Relaxed structures: R-3m Ba2NF(10-14) on F-43m BN(100)

2 cells of Ba2NF(10-14) on 10 of BN(100), with [20-2-1] along [02-1]; the film is strained by +1.5% and +0.7% in the plane and −0.4% along its normal. The learned potential PET-MAD placed the film on the substrate, for up to three pairs of terminations. DFT then relaxed up to 6 Å on each side of the interface, with the rest of the substrate held and the rest of the film rigid, and the same atoms of each slab alone.

The strained slab of R-3m Ba2NF(10-14) alone (32 Ba, 16 F and 16 N atoms), relaxed in r2SCAN+rVV10:
64
Lattice="-2.5531 7.6592 0 -7.6592 -2.5531 0 0 0 33.6" pbc="T T F"
Ba -6.567 2.781 6.896
Ba -2.738 4.06 6.897
Ba -5.436 -0.713 7.068
Ba -1.606 0.565 7.067
F -9.145 4.251 7.063
F -5.305 5.531 7.063
N -7.92 0.541 7.223
N -4.095 1.819 7.224
F -6.657 3.021 9.623
F -2.826 4.297 9.624
N -5.371 -0.862 9.713
Ba -7.899 0.341 9.748
N -1.542 0.416 9.715
Ba -4.071 1.618 9.748
Ba -9.239 4.393 9.817
Ba -5.408 5.67 9.816
Ba -5.355 -0.914 12.503
Ba -1.525 0.362 12.503
F -7.918 0.488 12.583
F -4.089 1.765 12.583
N -9.198 4.315 12.585
N -5.368 5.591 12.585
Ba -6.658 3.167 12.657
Ba -2.828 4.444 12.657
Ba -9.194 4.221 15.316
Ba -5.365 5.498 15.316
F -5.375 -0.759 15.396
F -1.546 0.517 15.396
N -6.654 3.068 15.397
N -2.825 4.344 15.397
Ba -7.944 0.644 15.47
Ba -4.114 1.92 15.47
Ba -6.651 2.974 18.128
Ba -2.821 4.251 18.128
N -7.941 0.544 18.21
N -4.111 1.821 18.21
F -9.215 4.376 18.208
F -5.385 5.653 18.208
Ba -5.401 -0.604 18.282
Ba -1.571 0.673 18.282
Ba -7.937 0.451 20.941
Ba -4.108 1.727 20.941
N -5.397 -0.703 21.022
N -1.568 0.573 21.022
F -6.671 3.129 21.021
F -2.842 4.406 21.021
Ba -9.24 4.532 21.095
Ba -5.41 5.808 21.095
Ba -5.37 -0.742 23.788
Ba -1.541 0.535 23.788
Ba -6.725 3.349 23.9
N -9.253 4.52 23.895
Ba -2.896 4.626 23.9
N -5.424 5.797 23.895
F -7.962 0.659 23.986
F -4.132 1.936 23.986
N -6.667 3.171 26.431
N -2.837 4.448 26.431
F -5.458 -0.547 26.597
F -1.628 0.729 26.597
Ba -9.223 4.392 26.553
Ba -5.393 5.668 26.553
Ba -8.022 0.944 26.756
Ba -4.192 2.22 26.756

The interface (80 B, 32 Ba, 16 F and 96 N atoms), relaxed in r2SCAN+rVV10:
224
Lattice="-2.5531 7.6592 0 -7.6592 -2.5531 0 0 0 50.4" pbc="T T F"
N -5.109 -1.272 6.766
N -7.662 1.281 6.766
N -2.555 1.281 6.766
N -5.109 3.834 6.766
N -2.556 6.387 6.766
B -6.102 -1.276 7.72
B -4.116 -1.275 7.72
B -8.655 1.277 7.72
B -6.669 1.278 7.72
B -3.549 1.277 7.72
B -1.563 1.278 7.72
B -9.222 3.831 7.72
B -6.102 3.83 7.72
B -4.116 3.831 7.72
B -3.549 6.383 7.72
N -6.384 0 8.545
N -3.83 0 8.545
N -1.278 0 8.545
N -8.937 2.553 8.545
N -6.383 2.553 8.545
N -3.831 2.553 8.545
N -1.277 2.553 8.545
N -8.936 5.106 8.545
N -6.384 5.106 8.545
N -3.83 5.106 8.545
B -7.659 -2.532 9.469
B -7.659 -0.02 9.47
B -5.106 0.021 9.469
B -2.553 -0.02 9.47
B -5.106 2.533 9.47
B -7.659 2.574 9.469
B -2.553 2.574 9.469
B -7.659 5.086 9.47
B -5.106 5.127 9.469
B -2.553 5.086 9.47
N -5.107 -1.276 10.35
N -7.66 1.277 10.35
N -2.554 1.277 10.35
N -5.107 3.83 10.35
N -2.554 6.383 10.35
N -7.66 -1.277 10.36
N -5.107 1.276 10.36
N -7.66 3.829 10.36
N -2.554 3.829 10.36
N -5.107 6.383 10.36
B -6.383 -1.276 11.259
B -3.83 -1.276 11.259
B -6.383 1.276 11.259
B -3.83 1.276 11.259
B -1.276 1.277 11.259
B -8.936 3.83 11.259
B -6.383 3.83 11.259
B -3.83 3.83 11.259
B -1.276 3.83 11.259
B -3.83 6.383 11.259
N -6.383 0 12.162
N -3.83 0 12.162
N -1.276 0 12.162
N -8.936 2.553 12.162
N -6.383 2.553 12.162
N -3.83 2.553 12.162
N -1.276 2.553 12.162
N -8.936 5.106 12.162
N -6.383 5.106 12.162
N -3.83 5.106 12.162
B -7.659 0 13.064
B -5.106 0 13.064
B -2.553 0 13.064
B 0 0 13.064
B -7.659 2.553 13.064
B -5.106 2.553 13.064
B -2.553 2.553 13.064
B -7.659 5.106 13.064
B -5.106 5.106 13.064
B -2.553 5.106 13.064
N -7.659 -1.276 13.967
N -5.106 -1.276 13.967
N -7.659 1.276 13.967
N -5.106 1.277 13.967
N -2.553 1.276 13.967
N -7.659 3.83 13.967
N -5.106 3.83 13.967
N -2.553 3.83 13.967
N -5.106 6.383 13.967
N -2.553 6.383 13.967
B -6.383 -1.276 14.87
B -3.83 -1.276 14.87
B -6.383 1.276 14.87
B -3.83 1.276 14.87
B -1.276 1.277 14.87
B -8.936 3.83 14.87
B -6.383 3.83 14.87
B -3.83 3.83 14.87
B -1.276 3.83 14.87
B -3.83 6.383 14.87
N -6.383 0 15.772
N -3.83 0 15.772
N -1.276 0 15.772
N -8.936 2.553 15.772
N -6.383 2.553 15.772
N -3.83 2.553 15.772
N -1.276 2.553 15.772
N -8.936 5.106 15.772
N -6.383 5.106 15.772
N -3.83 5.106 15.772
B -7.659 0 16.675
B -5.106 0 16.675
B -2.553 0 16.675
B 0 0 16.675
B -7.659 2.553 16.675
B -5.106 2.553 16.675
B -2.553 2.553 16.675
B -7.659 5.106 16.675
B -5.106 5.106 16.675
B -2.553 5.106 16.675
N -7.651 -1.273 17.593
N -5.104 -1.285 17.584
N -7.659 1.276 17.561
N -5.093 1.274 17.555
N -2.546 1.275 17.571
N -7.665 3.826 17.591
N -5.112 3.832 17.571
N -2.568 3.833 17.556
N -5.109 6.383 17.595
N -2.558 6.391 17.584
B -6.374 1.271 18.45
B -3.808 1.272 18.448
B -1.285 3.833 18.448
B -6.358 -1.26 18.516
B -1.281 1.311 18.492
B -8.963 3.812 18.51
B -6.375 3.796 18.491
B -3.851 3.836 18.452
B -6.41 6.361 18.487
B -3.806 6.403 18.489
N -6.349 0.031 19.37
N -3.825 -0.008 19.389
N -1.267 0.051 19.433
N -8.97 2.523 19.363
N -6.36 2.525 19.358
N -3.828 2.553 19.359
N -1.295 2.581 19.36
N -6.393 5.054 19.433
N -3.838 5.118 19.398
N -8.938 5.105 19.459
B -2.544 -0.248 20.207
B -5.102 0.291 20.209
B -5.105 2.282 20.178
B -2.549 2.826 20.174
B -2.555 4.817 20.209
B -5.123 5.364 20.223
B -7.64 -2.123 20.29
B -7.664 2.369 20.326
B -7.682 4.672 20.267
B -7.65 0.182 20.35
N -5.124 6.397 21.148
N -7.607 -1.093 21.19
N -5.003 1.302 21.163
N -7.712 3.643 21.177
N -2.646 3.805 21.162
Ba -7.773 1.503 23.202
Ba -8.526 5.119 23.474
Ba -3.823 2.56 23.557
Ba -4.718 6.328 23.778
F -4.675 -0.035 24.067
F -1.306 1.512 24.06
N -6.015 3.998 24.074
N -2.196 5.49 24.107
Ba -6.222 3.659 26.48
Ba -2.306 4.941 26.497
Ba -1.084 1.432 26.649
Ba -4.953 0.156 26.678
N -3.621 2.534 26.747
F -8.678 5.191 26.689
F -4.865 6.417 26.662
N -7.444 1.25 26.823
Ba -7.389 1.176 29.377
Ba -3.56 2.452 29.377
N -4.899 0.006 29.459
N -1.07 1.282 29.459
F -6.18 3.836 29.457
F -2.35 5.112 29.457
Ba -8.796 5.223 29.531
Ba -4.966 6.499 29.531
Ba -4.846 -0.071 32.19
Ba -1.016 1.205 32.19
F -7.466 1.312 32.27
F -3.636 2.589 32.27
Ba -6.253 3.975 32.344
N -8.739 5.141 32.271
Ba -2.423 5.252 32.344
N -4.909 6.418 32.271
Ba -8.685 5.064 35.002
Ba -4.856 6.341 35.002
F -4.923 0.065 35.082
F -1.093 1.342 35.082
N -6.195 3.894 35.084
N -2.366 5.17 35.084
Ba -7.539 1.452 35.156
Ba -3.709 2.728 35.156
Ba -6.142 3.817 37.815
Ba -2.312 5.094 37.815
N -7.482 1.37 37.896
N -3.652 2.647 37.896
F -8.762 5.2 37.895
F -4.932 6.477 37.895
Ba -4.996 0.205 37.969
Ba -1.166 1.481 37.969
Ba -7.48 1.323 40.662
Ba -3.651 2.599 40.662
N -4.978 0.203 40.77
N -1.148 1.48 40.77
Ba -8.851 5.409 40.775
Ba -5.021 6.685 40.775
F -6.248 3.999 40.861
F -2.418 5.275 40.861
N -8.791 5.232 43.305
N -4.961 6.508 43.305
Ba -4.925 0.082 43.427
Ba -1.096 1.358 43.427
F -7.527 1.531 43.471
F -3.697 2.808 43.471
Ba -6.37 4.263 43.63
Ba -2.541 5.539 43.63
